Relaxed surfaces of Er2HfS5 (C2/m)

Miller indices refer to the conventional cell with roughly a = 13.3 Å, b = 3.8 Å, c = 9.7 Å, beta = 125.1°. A slab's termination, or an adsorbate's site, needn't be the most stable one. Unless it was free, the lattice is the bulk crystal's, which may come from another functional.

A (100) slab (6 Er, 3 Hf and 15 S atoms), relaxed in r2SCAN:
24
Lattice="3.7868 0 0 0 9.7129 0 0 0 30.1949" pbc="T T F"
S 0 0.237 7.769
S 1.893 3.335 8.603
Er 1.893 8.608 8.969
Hf 0 1.946 9.604
S 0 6.761 9.596
Er 1.893 5.101 10.588
S 1.893 0.646 10.807
S 0 3.542 11.638
S 1.893 6.199 13.093
Er 0 4.611 14.146
S 0 9.184 14.085
S 1.893 2.928 15.097
Hf 1.893 7.785 15.097
Er 0 1.246 16.049
S 0 6.386 16.11
S 1.893 9.37 17.102
S 0 2.314 18.557
S 1.893 5.21 19.388
Er 1.893 0.756 19.607
Hf 0 3.91 20.591
S 0 8.809 20.599
Er 1.893 6.961 21.226
S 1.893 2.521 21.592
S 0 5.62 22.426
